Relaxed structures: Fm-3m TiN(100) on I-42d CdSnP2(100)

8 cells of TiN(100) on 1 of CdSnP2(100), with [011] along [010]; the film is strained by −1.2% and −3.4% in the plane and +1.0% along its normal. The learned potential PET-MAD placed the film on the substrate, for up to three pairs of terminations. DFT then relaxed up to 6 Å on each side of the interface, with the rest of the substrate held and the rest of the film rigid, and the same atoms of each slab alone.

The interface (16 Cd, 48 N, 32 P, 16 Sn and 48 Ti atoms), relaxed in r2SCAN+rVV10:
160
Lattice="5.9115 0 0 0 11.5636 0 0 0 50.4" pbc="T T F"
P 3.879 8.161 7.166
P 2.323 9.686 7.244
Sn 3.438 0.091 8.625
Sn 0.063 8.886 8.634
Cd 3.311 6.327 8.844
Cd 5.4 2.183 9.039
P 1.642 1.321 10.033
P 4.406 4.334 10.062
P 1.308 7.211 10.091
P 4.55 10.14 10.3
Sn 2.901 2.884 11.56
Sn 5.895 5.75 11.597
Cd 2.915 8.645 11.573
Cd 0.101 0.061 11.669
P 1.478 4.336 13.025
P 4.387 1.445 13.072
P 4.48 7.227 13.072
P 1.478 10.118 13.118
Sn 2.956 0 14.55
Cd 0 2.891 14.55
Cd 2.956 5.782 14.55
Sn 0 8.673 14.55
P 1.524 1.445 16.027
P 1.431 7.227 16.027
P 4.434 10.118 15.981
P 4.434 4.336 16.074
Cd 0 0 17.505
Sn 2.956 2.891 17.505
Sn 0 5.782 17.505
Cd 2.956 8.673 17.505
P 1.478 4.336 18.937
P 4.387 1.445 18.983
P 4.48 7.227 18.983
P 1.478 10.118 19.03
Sn 2.956 0 20.461
Cd 0 2.891 20.461
Cd 2.956 5.782 20.461
Sn 0 8.673 20.461
P 1.524 1.445 21.939
P 1.431 7.227 21.939
P 4.434 10.118 21.892
P 4.434 4.336 21.985
Cd 0 0 23.417
Sn 2.956 2.891 23.417
Sn 0 5.782 23.417
Cd 2.956 8.673 23.417
P 1.478 4.336 24.848
P 4.387 1.445 24.895
P 4.48 7.227 24.895
P 1.478 10.118 24.941
Cd 2.757 5.975 26.315
Sn 3.079 11.44 26.335
Cd 0.024 2.877 26.358
Sn 0.003 8.645 26.438
P 4.423 4.576 27.565
P 1.601 1.3 27.703
P 1.359 7.227 28.035
P 4.417 10.045 27.982
Sn 3.089 2.938 28.838
Cd 0.324 11.351 29.384
Sn 5.498 5.932 29.451
Cd 2.266 9.237 29.453
P 0.933 3.716 30.11
P 5.173 2.211 30.199
N 3.284 8.159 32.444
Ti 1.773 3.826 32.539
N 3.27 5.257 32.47
Ti 4.766 6.697 32.523
N 0.324 8.162 32.475
Ti 1.79 9.628 32.5
N 0.318 11.069 32.488
N 3.291 11.069 32.486
Ti 4.775 0.966 32.555
N 3.246 2.376 32.575
Ti 4.744 3.782 32.566
N 0.317 5.277 32.587
Ti 1.809 6.72 32.616
Ti 4.754 9.612 32.602
Ti 1.814 0.931 32.658
N 0.355 2.369 32.702
N 4.755 0.93 34.639
N 4.753 3.827 34.639
N 1.804 6.716 34.618
N 4.754 6.719 34.606
Ti 0.325 8.164 34.643
Ti 3.277 8.166 34.639
N 1.803 9.606 34.602
N 4.756 9.605 34.607
N 1.806 0.929 34.654
Ti 0.326 2.382 34.707
Ti 3.276 2.387 34.687
N 1.803 3.831 34.66
Ti 0.318 5.269 34.667
Ti 3.283 5.264 34.661
Ti 0.322 11.045 34.664
Ti 3.284 11.048 34.668
Ti 1.802 6.718 36.737
Ti 4.758 6.716 36.744
Ti 1.802 9.604 36.739
Ti 4.758 9.604 36.731
Ti 1.803 0.93 36.761
Ti 4.757 0.933 36.768
N 0.323 2.38 36.83
N 3.28 2.379 36.818
Ti 1.799 3.829 36.778
Ti 4.755 3.825 36.765
N 0.323 5.273 36.81
N 3.28 5.274 36.803
N 0.324 8.16 36.795
N 3.28 8.161 36.792
N 0.324 11.049 36.807
N 3.281 11.048 36.805
N 1.803 0.933 38.904
N 4.759 0.933 38.904
Ti 0.324 2.38 38.937
Ti 3.28 2.38 38.937
N 1.803 3.824 38.904
N 4.759 3.824 38.904
Ti 0.324 5.271 38.937
Ti 3.28 5.271 38.937
N 1.803 6.715 38.904
N 4.759 6.715 38.904
Ti 0.324 8.162 38.937
Ti 3.28 8.162 38.937
N 1.803 9.606 38.904
N 4.759 9.606 38.904
Ti 0.324 11.053 38.937
Ti 3.28 11.053 38.937
Ti 1.8 0.932 41.028
Ti 4.755 0.932 41.028
Ti 1.8 3.823 41.028
Ti 4.755 3.823 41.028
Ti 1.8 6.714 41.028
Ti 4.755 6.714 41.028
Ti 1.8 9.605 41.028
Ti 4.755 9.605 41.028
N 0.324 2.378 41.051
N 3.279 2.378 41.051
N 0.324 5.269 41.051
N 3.279 5.269 41.051
N 0.324 8.16 41.051
N 3.279 8.16 41.051
N 0.324 11.051 41.051
N 3.279 11.051 41.051
Ti 0.324 2.378 43.054
Ti 3.28 2.378 43.054
Ti 0.324 5.269 43.054
Ti 3.28 5.269 43.054
Ti 0.324 8.159 43.054
Ti 3.28 8.159 43.054
Ti 0.324 11.05 43.054
Ti 3.28 11.05 43.054
N 1.802 0.934 43.264
N 4.758 0.934 43.264
N 1.802 3.825 43.264
N 4.758 3.825 43.264
N 1.802 6.716 43.264
N 4.758 6.716 43.264
N 1.802 9.607 43.264
N 4.758 9.607 43.264

The strained slab of Fm-3m TiN(100) alone (48 N and 48 Ti atoms), relaxed in r2SCAN+rVV10:
96
Lattice="5.9115 0 0 0 11.5636 0 0 0 24" pbc="T T F"
N 0.334 2.368 6.609
N 3.29 2.368 6.61
N 0.334 5.259 6.609
N 3.29 5.259 6.609
N 0.334 8.15 6.61
N 3.29 8.15 6.609
N 0.334 11.041 6.609
N 3.29 11.041 6.609
Ti 1.812 0.923 6.801
Ti 4.768 0.923 6.801
Ti 1.812 3.813 6.801
Ti 4.768 3.814 6.801
Ti 1.812 6.704 6.801
Ti 4.768 6.704 6.801
Ti 1.812 9.595 6.801
Ti 4.768 9.595 6.801
N 1.812 0.923 8.788
N 4.768 0.923 8.788
Ti 0.334 2.368 8.834
Ti 3.289 2.368 8.834
N 1.812 3.814 8.788
N 4.768 3.814 8.788
Ti 0.334 5.259 8.834
Ti 3.29 5.259 8.834
N 1.812 6.705 8.788
N 4.768 6.705 8.788
Ti 0.334 8.15 8.834
Ti 3.29 8.15 8.834
N 1.812 9.596 8.788
N 4.768 9.595 8.788
Ti 0.334 11.041 8.834
Ti 3.29 11.041 8.834
Ti 1.812 0.923 10.888
Ti 4.768 0.923 10.888
Ti 1.812 3.814 10.888
Ti 4.768 3.814 10.888
Ti 1.812 6.705 10.888
Ti 4.768 6.705 10.888
Ti 1.812 9.596 10.888
Ti 4.768 9.596 10.888
N 0.334 2.368 10.963
N 3.29 2.368 10.963
N 0.335 5.259 10.963
N 3.29 5.259 10.963
N 0.334 8.15 10.963
N 3.29 8.15 10.963
N 0.334 11.041 10.963
N 3.29 11.041 10.963
N 1.813 0.922 13.052
N 4.768 0.922 13.052
Ti 0.334 2.369 13.085
Ti 3.289 2.369 13.085
N 1.813 3.813 13.052
N 4.768 3.813 13.052
Ti 0.334 5.26 13.085
Ti 3.289 5.26 13.085
N 1.813 6.704 13.052
N 4.768 6.704 13.052
Ti 0.334 8.151 13.085
Ti 3.289 8.151 13.085
N 1.813 9.595 13.052
N 4.768 9.595 13.052
Ti 0.334 11.042 13.085
Ti 3.289 11.042 13.085
Ti 1.809 0.922 15.176
Ti 4.765 0.922 15.176
N 0.333 2.367 15.199
N 3.289 2.367 15.199
Ti 1.809 3.813 15.176
Ti 4.765 3.813 15.176
N 0.333 5.258 15.199
N 3.289 5.258 15.199
Ti 1.809 6.704 15.176
Ti 4.765 6.704 15.176
N 0.333 8.149 15.199
N 3.289 8.149 15.199
Ti 1.809 9.594 15.176
Ti 4.765 9.594 15.176
N 0.333 11.04 15.199
N 3.289 11.04 15.199
Ti 0.334 2.367 17.202
Ti 3.289 2.367 17.202
Ti 0.334 5.258 17.202
Ti 3.289 5.258 17.202
Ti 0.334 8.149 17.202
Ti 3.289 8.149 17.202
Ti 0.334 11.04 17.202
Ti 3.289 11.04 17.202
N 1.812 0.923 17.412
N 4.768 0.923 17.412
N 1.812 3.814 17.412
N 4.768 3.814 17.412
N 1.812 6.705 17.412
N 4.768 6.705 17.412
N 1.812 9.596 17.412
N 4.768 9.596 17.412
